Relaxed point defects in AlIn8As9 (Cmc21)

Each is one defect in a periodic cell, named by the atoms that it adds and removes. Nearby atoms may have rearranged, and its site needn't be the most stable one. Unless it was free, the lattice is the bulk crystal's, which may come from another functional.

One interstitial As atom (Al4As37In32, charge -3), loosely relaxed in r2SCAN+rVV10:
73
Lattice="-12.7649 0 0 -6.3824 -11.0574 0 0 0 13.994" pbc="T T T"
In -14.894 -8.518 0.046
In -6.385 -8.516 0.035
In -10.642 -8.468 0.119
Al -12.733 -4.918 0.143
In -8.499 -4.92 0.079
In -10.611 -1.242 0.056
As -13.037 -6.407 2.118
As -11.604 -3.86 2.194
As -4.399 -4.946 2.608
As -2.097 -1.165 2.604
As -6.369 -1.139 2.602
As -10.507 -8.53 2.743
As -6.274 -8.478 2.672
As -14.88 -8.378 2.659
As -8.261 -5.023 2.705
As -10.715 -1.385 2.66
In -16.874 -9.923 3.37
In -12.767 -9.714 3.426
In -8.46 -2.462 3.41
In -4.262 -2.42 3.406
In -8.384 -9.78 3.513
Al -6.294 -6.169 3.489
In -10.66 -5.965 3.513
In -14.846 -5.455 3.7
In -13.475 -3.048 3.782
As -6.352 -6.131 5.968
As -17.007 -9.817 6.075
As -12.725 -9.821 6.081
As -4.178 -2.464 6.071
As -8.437 -2.435 6.081
As -8.456 -9.819 6.155
As -10.763 -6 6.165
As -12.681 -2.57 6.243
As -14.765 -6.122 6.257
In -10.619 -8.531 6.942
In -14.87 -8.63 7.009
In -6.329 -8.551 7.013
In -8.485 -4.902 6.957
In -4.224 -4.927 6.987
In -2.047 -1.254 7.028
In -10.565 -1.203 7.001
In -6.297 -1.225 6.98
Al -12.79 -4.882 7.073
As -12.765 -4.937 9.522
As -14.888 -8.617 9.638
As -10.615 -8.574 9.59
As -8.378 -4.992 9.615
As -4.38 -4.948 9.631
As -10.612 -1.236 9.637
As -6.365 -1.197 9.621
As -6.35 -8.448 9.655
As -2.122 -1.192 9.656
In -17.026 -9.821 10.548
In -12.733 -9.79 10.547
In -8.473 -9.755 10.534
In -14.936 -6.127 10.484
In -10.607 -6.117 10.512
Al -6.368 -6.126 10.493
In -12.763 -2.494 10.499
In -8.472 -2.497 10.507
In -4.257 -2.466 10.522
As -6.386 -6.103 12.958
As -14.753 -6.031 13.095
As -10.719 -6.013 13.134
As -12.709 -2.613 13.115
As -8.463 -2.458 13.131
As -4.197 -2.449 13.14
As -17.033 -9.811 13.159
As -12.737 -9.763 13.166
As -8.522 -9.772 13.159
In -4.221 -4.955 13.966
In -6.335 -1.194 13.986
In -2.013 -1.229 13.975

One interstitial As atom (Al4As37In32, charge +2, atomic moments summing to 0.6 μB), loosely relaxed in r2SCAN+rVV10:
73
Lattice="-12.7649 0 0 -6.3824 -11.0574 0 0 0 13.994" pbc="T T T"
In -6.394 -8.492 0.004
Al -12.801 -5.13 0.048
In -8.48 -4.856 0.002
In -4.331 -4.857 0.004
In -10.706 -1.406 0.026
In -2.039 -1.389 0.024
In -6.373 -1.152 0.084
As -12.812 -7.891 1.167
As -14.912 -8.565 2.546
As -12.772 -4.948 2.506
As -10.644 -8.575 2.557
As -6.403 -8.4 2.636
As -8.401 -4.971 2.643
As -4.383 -4.949 2.646
As -10.647 -1.252 2.639
As -2.118 -1.247 2.64
As -6.387 -1.248 2.676
In -17.167 -9.852 3.519
In -8.427 -9.839 3.52
In -14.946 -6.081 3.536
In -10.607 -6.098 3.532
Al -6.384 -6.083 3.506
In -12.769 -2.507 3.533
In -8.512 -2.497 3.546
In -12.785 -9.894 3.606
In -4.256 -2.482 3.555
As -6.395 -6.088 5.96
As -17.03 -9.826 6.135
As -8.519 -9.817 6.14
As -12.762 -2.601 6.149
As -12.768 -9.754 6.196
As -14.826 -6.04 6.168
As -10.742 -6.017 6.161
As -8.481 -2.421 6.163
As -4.264 -2.424 6.17
In -6.392 -8.511 6.945
In -14.917 -8.523 7.017
In -10.626 -8.502 7.014
Al -12.788 -4.913 6.985
In -8.502 -4.894 7.004
In -4.287 -4.899 7.009
In -10.663 -1.271 6.998
In -2.088 -1.254 7.008
In -6.371 -1.162 7.069
As -12.787 -4.927 9.454
As -10.618 -8.536 9.65
As -6.416 -8.395 9.582
As -8.396 -4.934 9.643
As -4.41 -4.918 9.648
As -10.674 -1.235 9.621
As -2.117 -1.236 9.632
As -14.973 -8.532 9.652
As -6.4 -1.115 9.707
In -17.127 -9.802 10.411
In -8.465 -9.801 10.422
In -12.795 -9.671 10.502
In -10.63 -6.05 10.467
Al -6.397 -6.102 10.475
In -14.948 -6.045 10.465
In -12.775 -2.524 10.51
In -8.511 -2.441 10.489
In -4.287 -2.433 10.497
As -6.407 -6.103 12.947
As -17.249 -10.005 13.042
As -8.318 -9.99 13.049
As -14.911 -6.062 13.119
As -10.686 -6.043 13.125
As -12.756 -2.796 13.146
As -8.474 -2.39 13.12
As -4.274 -2.39 13.126
As -12.797 -9.664 13.266
In -15.278 -8.591 13.784
In -10.289 -8.571 13.808

One interstitial As atom (Al4As37In32, charge -2, atomic moments summing to 0.5 μB), loosely relaxed in r2SCAN+rVV10:
73
Lattice="-12.7649 0 0 -6.3824 -11.0574 0 0 0 13.994" pbc="T T T"
In -14.871 -8.474 0.025
In -6.356 -8.527 0.025
In -10.61 -8.5 0.081
Al -12.698 -4.899 0.116
In -8.486 -4.921 0.067
In -10.607 -1.222 0.057
As -12.929 -6.385 2.126
As -11.552 -3.889 2.178
As -4.389 -4.929 2.621
As -2.138 -1.231 2.618
As -6.396 -1.103 2.601
As -10.472 -8.548 2.71
As -6.279 -8.477 2.666
As -14.879 -8.421 2.656
As -8.219 -4.993 2.696
As -10.723 -1.347 2.663
In -16.906 -9.898 3.408
In -8.476 -2.439 3.418
In -4.327 -2.414 3.439
In -8.364 -9.826 3.515
In -12.725 -9.686 3.452
Al -6.277 -6.172 3.501
In -10.562 -5.988 3.536
In -14.898 -5.729 3.648
In -13.414 -3.082 3.722
As -6.358 -6.136 5.975
As -17.008 -9.81 6.091
As -12.73 -9.799 6.095
As -4.22 -2.45 6.091
As -8.46 -2.441 6.08
As -8.457 -9.822 6.152
As -10.754 -6.01 6.173
As -12.735 -2.587 6.225
As -14.785 -6.076 6.259
In -14.871 -8.598 7.007
In -6.337 -8.552 7.023
In -10.61 -8.536 6.965
In -8.484 -4.903 6.972
In -4.259 -4.91 7.009
In -10.596 -1.218 6.975
In -6.341 -1.206 6.99
In -2.083 -1.249 7.03
Al -12.778 -4.887 7.072
As -12.758 -4.931 9.52
As -14.894 -8.586 9.636
As -10.615 -8.576 9.606
As -8.377 -4.982 9.625
As -4.381 -4.946 9.647
As -10.638 -1.226 9.613
As -6.391 -1.186 9.625
As -6.365 -8.447 9.662
As -2.142 -1.2 9.653
In -17.03 -9.809 10.528
In -12.747 -9.78 10.538
In -8.476 -9.774 10.539
In -14.927 -6.102 10.494
In -10.603 -6.113 10.507
Al -6.37 -6.126 10.5
In -12.776 -2.485 10.491
In -8.501 -2.485 10.505
In -4.285 -2.459 10.52
As -6.374 -6.109 12.965
As -16.994 -9.796 13.149
As -14.747 -5.991 13.109
As -10.698 -6.031 13.133
As -12.698 -2.596 13.108
As -8.472 -2.455 13.132
As -4.216 -2.437 13.14
As -12.736 -9.753 13.159
As -8.487 -9.801 13.165
In -4.228 -4.935 13.967
In -2.02 -1.257 13.981
In -6.351 -1.181 13.983

One interstitial Al atom (Al5As36In32, charge +3), relaxed in r2SCAN+rVV10:
73
Lattice="-12.7649 0 0 -6.3824 -11.0574 0 0 0 13.994" pbc="T T T"
In -6.395 -8.504 0.018
In -4.33 -4.968 0.018
Al -12.786 -4.873 0.007
In -8.485 -4.944 0.013
In -10.672 -1.267 0.022
In -2.027 -1.288 0.018
Al -12.78 -9.822 1.489
As -12.787 -4.896 2.458
As -14.771 -8.681 2.605
As -10.775 -8.675 2.595
As -6.404 -8.446 2.646
As -8.412 -5.019 2.646
As -4.392 -5.005 2.649
As -2.098 -1.255 2.627
As -10.682 -1.249 2.63
As -6.396 -1.075 2.603
In -17.056 -9.837 3.468
In -8.502 -9.839 3.464
In -14.881 -6.112 3.463
In -10.693 -6.115 3.462
Al -6.398 -6.145 3.523
In -8.539 -2.487 3.451
In -4.251 -2.481 3.45
In -12.771 -2.517 3.564
In -12.756 -9.846 4.18
As -6.397 -6.121 5.973
As -17.025 -9.815 6.099
As -8.521 -9.827 6.093
As -14.796 -6.063 6.111
As -10.761 -6.059 6.108
As -8.493 -2.453 6.078
As -4.227 -2.456 6.081
As -12.738 -2.6 6.176
As -12.774 -9.819 6.669
In -6.396 -8.552 6.951
Al -12.778 -4.929 6.971
In -8.527 -4.923 6.956
In -4.264 -4.927 6.956
In -10.628 -1.242 6.982
In -2.088 -1.246 6.983
In -15.015 -8.475 7.092
In -10.529 -8.484 7.085
In -6.355 -1.374 7.091
As -12.782 -4.926 9.439
As -6.416 -8.451 9.596
As -8.422 -5.002 9.605
As -4.38 -4.983 9.605
As -10.64 -1.213 9.609
As -2.129 -1.221 9.611
As -10.607 -8.557 9.71
As -14.989 -8.531 9.717
As -6.39 -1.309 9.707
In -12.804 -9.828 10.224
Al -6.395 -6.137 10.434
In -12.764 -2.495 10.426
In -17.124 -9.811 10.501
In -8.462 -9.817 10.499
In -10.661 -6.065 10.491
In -14.912 -6.042 10.497
In -8.559 -2.532 10.488
In -4.22 -2.521 10.489
As -6.411 -6.13 12.911
As -12.766 -9.803 13.047
As -8.446 -9.872 13.13
As -17.09 -9.849 13.135
As -14.814 -5.976 13.147
As -10.761 -5.973 13.139
As -12.723 -2.602 13.076
As -8.547 -2.482 13.12
As -4.153 -2.515 13.12
In -15.008 -8.474 13.806
In -10.522 -8.476 13.795
In -6.341 -1.351 13.792

One interstitial Al atom (Al5As36In32, charge +2, atomic moments summing to 0.6 μB), loosely relaxed in r2SCAN+rVV10:
73
Lattice="-12.7649 0 0 -6.3824 -11.0574 0 0 0 13.994" pbc="T T T"
In -6.383 -8.514 0.001
In -10.676 -1.272 0.009
In -2.037 -1.282 0.003
Al -12.78 -9.81 1.586
As -12.784 -4.9 2.447
As -14.798 -8.662 2.579
As -10.767 -8.651 2.563
As -6.411 -8.444 2.634
As -8.411 -5.007 2.632
As -4.387 -4.994 2.631
As -10.682 -1.242 2.622
As -2.113 -1.244 2.616
As -6.402 -1.079 2.572
In -8.528 -9.821 3.449
In -14.886 -6.122 3.447
In -10.685 -6.122 3.449
In -8.523 -2.471 3.433
In -4.277 -2.466 3.437
In -17.053 -9.821 3.454
Al -6.395 -6.139 3.495
In -12.781 -2.512 3.533
In -12.793 -9.811 4.341
As -6.391 -6.124 5.95
As -17.01 -9.818 6.089
As -8.522 -9.828 6.082
As -14.788 -6.073 6.101
As -10.761 -6.066 6.097
As -8.496 -2.451 6.065
As -4.235 -2.455 6.073
As -12.745 -2.598 6.15
As -12.771 -9.83 6.899
In -6.388 -8.559 6.93
In -8.524 -4.924 6.934
In -4.255 -4.93 6.938
Al -12.776 -4.924 6.956
In -10.635 -1.248 6.972
In -2.092 -1.249 6.977
In -15.018 -8.471 7.129
In -10.519 -8.483 7.112
In -6.361 -1.398 7.121
As -12.776 -4.928 9.423
As -6.417 -8.449 9.574
As -8.414 -5.009 9.583
As -4.379 -4.986 9.586
As -10.637 -1.219 9.598
As -2.127 -1.224 9.603
As -10.596 -8.55 9.736
As -6.392 -1.32 9.734
As -15.01 -8.522 9.752
In -12.809 -9.822 10.237
Al -6.39 -6.141 10.428
In -12.76 -2.5 10.425
In -17.143 -9.818 10.498
In -8.453 -9.818 10.497
In -10.649 -6.056 10.489
In -14.911 -6.03 10.495
In -8.558 -2.548 10.488
In -4.218 -2.529 10.488
As -6.398 -6.128 12.906
As -17.089 -9.861 13.119
As -8.431 -9.871 13.113
As -12.756 -9.818 13.101
As -14.798 -5.986 13.128
As -10.755 -5.98 13.122
As -12.734 -2.604 13.076
As -8.557 -2.491 13.107
As -4.16 -2.508 13.105
In -15.008 -8.482 13.825
In -10.505 -8.481 13.828
In -6.352 -1.371 13.839
In -4.3 -4.96 13.99
Al -12.776 -4.88 13.985
In -8.489 -4.947 13.989

One interstitial In atom (Al4As36In33, charge +3), relaxed in r2SCAN+rVV10:
73
Lattice="-12.7649 0 0 -6.3824 -11.0574 0 0 0 13.994" pbc="T T T"
In -6.393 -8.495 0.027
In -4.327 -4.958 0.027
Al -12.778 -4.868 0.011
In -8.484 -4.94 0.016
In -10.666 -1.262 0.027
In -2.024 -1.278 0.021
In -12.829 -9.825 1.418
As -12.782 -4.895 2.461
As -8.41 -5.034 2.646
As -2.092 -1.258 2.628
As -10.672 -1.248 2.633
As -14.875 -8.616 2.67
As -10.724 -8.641 2.662
As -6.42 -8.443 2.653
As -4.396 -5.006 2.655
As -6.391 -1.175 2.667
In -8.49 -9.852 3.479
In -17.102 -9.844 3.487
In -14.884 -6.068 3.488
In -10.686 -6.095 3.479
Al -6.398 -6.148 3.536
In -8.555 -2.523 3.462
In -4.22 -2.503 3.472
In -12.762 -2.514 3.559
In -12.808 -9.846 4.188
As -6.395 -6.122 5.986
As -17.029 -9.822 6.111
As -8.5 -9.835 6.101
As -14.792 -6.048 6.128
As -10.761 -6.047 6.118
As -8.505 -2.469 6.083
As -4.202 -2.468 6.092
As -12.733 -2.597 6.174
As -12.767 -9.831 6.686
In -6.388 -8.551 6.972
Al -12.775 -4.918 6.984
In -8.526 -4.93 6.978
In -4.265 -4.933 6.976
In -10.627 -1.246 6.993
In -2.074 -1.246 7.001
In -15.014 -8.472 7.072
In -10.515 -8.483 7.055
In -6.352 -1.4 7.055
As -12.775 -4.918 9.448
As -6.423 -8.45 9.613
As -8.425 -5.015 9.623
As -4.381 -4.982 9.619
As -10.638 -1.216 9.616
As -2.12 -1.218 9.625
As -10.605 -8.558 9.678
As -15.01 -8.518 9.696
As -6.391 -1.34 9.669
In -12.818 -9.844 10.055
Al -6.392 -6.138 10.45
In -12.758 -2.494 10.445
In -17.128 -9.815 10.5
In -8.474 -9.814 10.508
In -10.667 -6.079 10.498
In -14.905 -6.035 10.494
In -8.558 -2.539 10.488
In -4.215 -2.514 10.487
As -12.741 -9.791 12.847
As -6.405 -6.123 12.923
As -8.441 -9.863 13.138
As -17.097 -9.847 13.135
As -14.812 -5.953 13.143
As -10.758 -5.968 13.143
As -12.719 -2.595 13.089
As -8.547 -2.481 13.12
As -4.142 -2.511 13.117
In -15.002 -8.464 13.722
In -10.516 -8.469 13.803
In -6.335 -1.35 13.763

One interstitial In atom (Al4As36In33, charge +1), relaxed in r2SCAN+rVV10:
73
Lattice="-12.7649 0 0 -6.3824 -11.0574 0 0 0 13.994" pbc="T T T"
As -12.773 -4.926 2.443
As -10.535 -8.514 2.528
As -6.507 -8.4 2.548
As -14.918 -8.589 2.628
As -8.41 -5.125 2.561
As -4.368 -4.988 2.634
As -10.642 -1.226 2.637
As -6.38 -1.224 2.607
As -2.12 -1.229 2.616
In -17.232 -9.698 3.418
In -12.612 -9.723 3.37
In -8.488 -2.686 3.371
In -8.504 -9.822 3.509
In -14.897 -6.107 3.478
In -10.671 -6.1 3.51
Al -6.365 -6.134 3.485
In -12.771 -2.513 3.476
In -4.258 -2.494 3.476
In -8.521 -0.012 4.732
As -6.371 -6.129 5.944
As -17.085 -9.808 6.133
As -12.719 -9.796 6.085
As -8.5 -9.831 6.127
As -10.752 -6.062 6.146
As -14.79 -6.044 6.121
As -12.768 -2.625 6.113
As -8.5 -2.541 6.098
As -4.219 -2.475 6.1
In -14.881 -8.512 7.007
In -10.6 -8.538 7.021
In -6.433 -8.519 7.031
In -8.508 -5.003 7.028
Al -12.777 -4.923 6.985
In -4.253 -4.937 6.988
In -10.692 -1.306 7.019
In -6.329 -1.256 7.01
In -2.08 -1.265 6.99
As -12.776 -4.933 9.449
As -14.914 -8.585 9.623
As -10.64 -8.595 9.635
As -4.364 -4.989 9.627
As -10.65 -1.24 9.636
As -6.395 -1.229 9.619
As -2.122 -1.241 9.614
As -6.406 -8.454 9.651
As -8.402 -5.014 9.658
In -17.062 -9.807 10.482
In -12.784 -9.823 10.492
In -8.497 -9.821 10.479
In -14.902 -6.11 10.491
In -10.655 -6.118 10.473
Al -6.369 -6.138 10.473
In -12.774 -2.52 10.486
In -8.508 -2.506 10.481
In -4.267 -2.497 10.471
As -6.364 -6.124 12.931
As -8.498 -9.852 13.097
As -17.017 -9.837 13.117
As -12.767 -9.82 13.115
As -14.792 -6.063 13.137
As -10.761 -6.041 13.106
As -12.75 -2.61 13.125
As -8.497 -2.46 13.113
As -4.23 -2.476 13.1
In -6.386 -8.554 13.904
In -10.626 -8.547 13.89
In -8.505 -4.948 13.911
In -14.889 -8.555 13.981
Al -12.774 -4.92 13.968
In -4.255 -4.938 13.983
In -10.655 -1.267 13.987
In -2.085 -1.269 13.979
In -6.351 -1.234 13.969

One interstitial In atom (Al4As36In33, charge +2, atomic moments summing to 0.6 μB), loosely relaxed in r2SCAN+rVV10:
73
Lattice="-12.7649 0 0 -6.3824 -11.0574 0 0 0 13.994" pbc="T T T"
As -12.773 -4.922 2.443
As -10.528 -8.516 2.52
As -6.518 -8.39 2.548
As -14.918 -8.598 2.633
As -8.399 -5.135 2.554
As -4.36 -4.986 2.623
As -10.636 -1.223 2.638
As -6.4 -1.216 2.626
As -2.126 -1.233 2.608
In -17.239 -9.697 3.385
In -12.603 -9.713 3.355
In -8.502 -2.699 3.363
In -8.504 -9.836 3.507
In -14.895 -6.104 3.484
In -10.675 -6.098 3.499
Al -6.347 -6.126 3.483
In -12.777 -2.51 3.48
In -4.262 -2.497 3.479
In -8.523 -0.012 4.741
As -6.353 -6.116 5.941
As -17.037 -9.828 6.117
As -12.765 -9.828 6.08
As -8.502 -9.845 6.123
As -10.759 -6.058 6.133
As -14.787 -6.037 6.124
As -12.758 -2.622 6.114
As -8.492 -2.497 6.097
As -4.203 -2.479 6.099
In -14.877 -8.484 7.041
In -10.598 -8.538 7.008
In -6.438 -8.511 7.007
In -8.505 -5.014 7.009
Al -12.777 -4.916 6.995
In -4.24 -4.929 7.012
In -6.296 -1.276 7.044
In -2.07 -1.275 7.009
In -10.703 -1.313 7.058
As -12.783 -4.928 9.454
As -14.918 -8.584 9.644
As -10.659 -8.598 9.618
As -6.4 -8.465 9.63
As -8.403 -5.005 9.636
As -4.361 -4.986 9.64
As -6.393 -1.232 9.639
As -2.128 -1.249 9.625
As -10.654 -1.24 9.66
In -17.064 -9.808 10.494
In -12.789 -9.827 10.501
In -8.504 -9.822 10.457
In -14.901 -6.11 10.503
In -10.658 -6.113 10.459
Al -6.372 -6.142 10.452
In -12.78 -2.521 10.501
In -8.509 -2.507 10.483
In -4.271 -2.497 10.493
As -6.368 -6.127 12.915
As -17.022 -9.835 13.126
As -12.768 -9.822 13.12
As -8.502 -9.847 13.08
As -14.791 -6.067 13.147
As -10.758 -6.041 13.096
As -12.75 -2.606 13.139
As -8.496 -2.462 13.113
As -4.236 -2.472 13.12
In -6.394 -8.551 13.895
In -10.627 -8.547 13.877
In -8.503 -4.95 13.897
In -14.888 -8.561 13.975
Al -12.771 -4.92 13.966
In -4.258 -4.942 13.971
In -10.648 -1.266 13.978
In -2.087 -1.259 13.971
In -6.362 -1.231 13.975

In in place of one As atom (Al4As35In33, charge -2), loosely relaxed in r2SCAN+rVV10:
72
Lattice="-12.7649 0 0 -6.3824 -11.0574 0 0 0 13.994" pbc="T T T"
In -14.872 -8.564 0.03
In -10.599 -8.586 0.019
In -6.405 -8.555 0.002
In -8.51 -4.937 0.016
In -4.266 -4.901 0.012
In -10.667 -1.286 0.017
In -6.333 -1.259 0.015
As -12.752 -4.9 2.463
As -10.61 -8.58 2.645
As -6.386 -8.42 2.64
As -6.436 -1.261 2.63
As -10.645 -1.246 2.641
In -2.182 -1.213 2.618
As -14.885 -8.578 2.654
As -8.412 -5.015 2.662
As -4.396 -5.016 2.653
In -17.058 -9.806 3.46
In -12.739 -9.847 3.463
Al -6.375 -6.151 3.475
In -14.886 -6.08 3.464
In -10.682 -6.13 3.46
In -12.797 -2.479 3.536
In -8.533 -2.499 3.468
In -4.307 -2.523 3.518
In -8.451 -9.787 3.55
As -6.382 -6.131 5.955
As -17.024 -9.833 6.112
As -12.755 -9.829 6.103
As -14.788 -6.061 6.131
As -10.753 -6.05 6.125
As -8.5 -2.471 6.109
As -8.498 -9.778 6.196
As -12.716 -2.626 6.196
As -4.273 -2.488 6.169
In -14.877 -8.566 6.969
In -10.654 -8.542 6.998
In -6.362 -8.54 7.013
Al -12.765 -4.931 7.002
In -8.512 -4.941 6.981
In -4.261 -4.949 7.007
In -10.635 -1.262 7.006
In -2.089 -1.257 6.959
In -6.38 -1.23 7.011
As -12.775 -4.96 9.464
As -14.914 -8.59 9.616
As -10.679 -8.576 9.623
As -6.375 -8.443 9.648
As -8.403 -5.006 9.638
As -4.368 -5.018 9.646
As -10.64 -1.213 9.632
As -6.422 -1.215 9.627
As -2.14 -1.228 9.603
In -8.505 -9.778 10.446
In -12.767 -2.517 10.432
In -4.298 -2.506 10.443
In -17.054 -9.796 10.535
In -12.791 -9.82 10.535
In -14.9 -6.128 10.524
In -10.643 -6.117 10.523
Al -6.384 -6.14 10.505
In -8.521 -2.507 10.509
As -8.488 -9.825 13.046
As -6.383 -6.125 12.971
As -12.714 -2.636 13.042
As -4.223 -2.467 13.043
As -8.494 -2.465 13.132
As -17.021 -9.833 13.163
As -12.751 -9.832 13.151
As -14.796 -6.065 13.166
As -10.747 -6.075 13.162
In -2.04 -1.272 13.949
Al -12.764 -4.909 13.99

In in place of one As atom (Al4As35In33, charge -1, atomic moments summing to 0.6 μB), loosely relaxed in r2SCAN+rVV10:
72
Lattice="-12.7649 0 0 -6.3824 -11.0574 0 0 0 13.994" pbc="T T T"
In -14.871 -8.567 0.015
In -6.4 -8.553 0
In -8.506 -4.934 0.004
In -10.669 -1.278 0.01
As -12.748 -4.965 2.446
As -14.916 -8.622 2.639
As -10.648 -8.536 2.627
As -6.416 -8.429 2.644
As -4.36 -5.034 2.632
As -10.715 -1.26 2.645
As -6.379 -1.247 2.623
In -2.163 -1.182 2.595
As -8.399 -4.991 2.65
In -17.093 -9.815 3.477
In -12.748 -9.826 3.474
In -14.875 -6.138 3.472
In -10.65 -6.106 3.491
Al -6.382 -6.14 3.486
In -8.538 -2.48 3.466
In -8.535 -9.741 3.573
In -12.84 -2.602 3.574
In -4.335 -2.595 3.602
As -6.374 -6.116 5.958
As -17.025 -9.828 6.119
As -12.752 -9.815 6.105
As -14.78 -6.068 6.13
As -10.741 -6.043 6.143
As -8.492 -2.465 6.101
As -8.497 -9.759 6.204
As -12.71 -2.628 6.211
As -4.246 -2.47 6.207
In -14.879 -8.567 6.979
In -10.655 -8.535 7.015
In -6.352 -8.525 7.014
In -4.242 -4.959 7.008
Al -12.764 -4.938 7.009
In -8.501 -4.931 6.992
In -10.62 -1.251 7.007
In -6.386 -1.208 7.007
In -2.055 -1.226 6.978
As -12.776 -4.963 9.466
As -14.919 -8.596 9.619
As -10.68 -8.576 9.632
As -6.379 -8.439 9.645
As -8.403 -4.998 9.642
As -4.365 -5.014 9.643
As -10.642 -1.215 9.63
As -6.422 -1.216 9.62
As -2.135 -1.221 9.611
In -8.504 -9.772 10.445
In -12.768 -2.521 10.424
In -4.295 -2.502 10.424
In -17.062 -9.799 10.529
In -12.793 -9.822 10.53
In -14.901 -6.133 10.515
In -10.641 -6.114 10.516
Al -6.385 -6.136 10.498
In -8.522 -2.5 10.509
As -8.48 -9.828 13.047
As -6.381 -6.125 12.967
As -12.71 -2.636 13.039
As -4.229 -2.473 13.03
As -12.746 -9.828 13.147
As -8.493 -2.458 13.137
As -17.02 -9.83 13.159
As -14.787 -6.069 13.156
As -10.736 -6.073 13.153
In -2.046 -1.284 13.91
In -10.592 -8.583 13.993
Al -12.757 -4.914 13.971
In -4.257 -4.908 13.973
In -6.328 -1.253 13.989

As in place of one Al atom (Al7As73In64, charge +2), relaxed in r2SCAN+rVV10:
144
Lattice="-6.3824 11.0574 6.997 -6.3824 -11.0574 6.997 12.7649 0 13.994" pbc="T T T"
As -2.153 -1.224 2.647
In -0.004 -2.437 3.479
In -2.102 1.276 3.5
As -2.011 -6.068 6.123
As -0.006 -2.604 6.116
As -4.245 -2.475 6.13
As 2.125 1.225 6.131
As -2.117 1.256 6.127
As -4.347 4.984 6.131
In -6.383 -8.545 6.998
In -4.26 -4.949 6.985
Al -0.001 -4.916 6.975
In 2.106 -1.262 6.99
In -2.104 -1.25 6.994
In -4.289 2.432 7.026
In 0.016 2.506 7.003
In -2.074 6.17 7.027
As -0.001 -4.929 9.447
As -6.381 6.125 9.472
As -2.134 -8.58 9.606
As -6.38 -8.465 9.635
As -8.399 -4.994 9.642
As -4.368 -5.004 9.629
As -6.38 -1.236 9.612
As -2.121 -1.236 9.621
As 2.112 -1.233 9.617
As 6.37 -1.226 9.608
As -8.518 2.442 9.631
As -4.255 2.436 9.637
As 4.239 2.471 9.608
As 0.003 2.598 9.638
As -4.237 9.837 9.646
As -1.992 6.079 9.651
In -4.274 -9.778 10.505
Al -6.383 -6.151 10.474
In -2.124 -6.114 10.487
In 2.126 -6.118 10.483
In -8.5 -2.498 10.464
In -4.261 -2.507 10.478
In -0.001 -2.512 10.486
In 4.254 -2.497 10.472
In -6.391 1.207 10.521
In -2.078 1.24 10.504
In 2.102 1.249 10.491
In 6.368 1.234 10.479
In -8.577 4.903 10.479
In -4.184 4.896 10.481
Al 0.02 4.906 10.488
In -2.096 8.57 10.517
As -6.401 -6.143 12.947
As 0.006 4.923 12.958
As 0.003 -9.825 13.101
As -2.014 -6.063 13.133
As 2.024 -6.068 13.128
As -0.005 -2.605 13.126
As -8.489 -2.458 13.096
As -4.243 -2.478 13.105
As 4.248 -2.476 13.103
As 8.498 -2.457 13.089
As -10.665 1.208 13.124
As -6.38 1.229 13.127
As -2.114 1.227 13.129
As 2.123 1.22 13.124
As 6.381 1.236 13.106
As -4.371 4.994 13.119
As 4.366 4.996 13.126
As -2.123 8.588 13.134
In -2.111 -8.561 13.978
In 2.119 -8.563 13.974
In -4.258 -4.944 13.983
Al 0.005 -4.916 13.975
In 4.264 -4.942 13.979
In -10.596 -1.257 14.033
In -2.099 -1.261 13.991
In 2.098 -1.266 13.984
In -6.353 -1.231 13.997
In 6.359 -1.222 13.979
In 10.597 -1.248 14.026
In -8.504 2.483 13.979
In -4.256 2.491 13.982
In 0.009 2.503 13.988
In 4.259 2.499 13.971
In 8.505 2.485 13.971
In -2.119 6.114 13.982
In 2.129 6.12 13.979
In 0.012 9.834 13.984
As -0.002 -4.926 16.448
As 6.38 6.129 16.409
As 2.122 -8.593 16.607
As -4.365 -4.994 16.628
As 4.359 -4.993 16.626
As 8.373 -4.985 16.645
As -6.381 -1.229 16.613
As -2.126 -1.222 16.621
As 2.117 -1.231 16.615
As 6.368 -1.239 16.601
As -4.254 2.473 16.609
As 4.234 2.467 16.616
As 8.504 2.458 16.617
As -0.002 2.596 16.63
As -2.019 6.065 16.629
As 2.009 6.066 16.639
In 4.263 4.949 17.412
In 8.492 4.944 17.41
In 4.273 -9.79 17.477
In -2.125 -6.118 17.472
In 2.12 -6.122 17.466
Al 6.358 -6.15 17.482
In -4.261 -2.498 17.477
In -0.009 -2.505 17.467
In 4.247 -2.503 17.475
In 8.469 -2.492 17.506
In -6.387 1.237 17.479
In 2.085 1.248 17.483
In 6.363 1.223 17.461
In -2.107 1.261 17.486
Al -0.007 4.907 17.469
In 2.102 8.568 17.452
As 0.024 4.916 19.944
As 6.38 -6.135 19.952
As 4.285 -9.842 20.111
As 2.026 -6.079 20.118
As 0.001 -2.589 20.115
As -4.245 -2.469 20.109
As 4.25 -2.476 20.109
As -2.116 1.231 20.119
As 2.126 1.249 20.118
As 6.385 1.205 20.085
As 4.358 4.991 20.128
As 6.379 8.464 20.119
Al 0.007 -4.913 20.927
In 4.253 -4.946 20.978
In -2.1 -1.255 20.981
In 2.105 -1.256 20.979
In 6.381 -1.255 20.988
In 4.292 2.434 21.014
In -0.003 2.505 20.989
As 6.391 6.138 20.97
In 2.082 6.173 21.016
As -2.129 -1.222 23.628
As 2.123 -1.231 23.624
As 0 2.601 23.628
In -0.01 -2.524 24.408
In 2.075 1.248 24.491
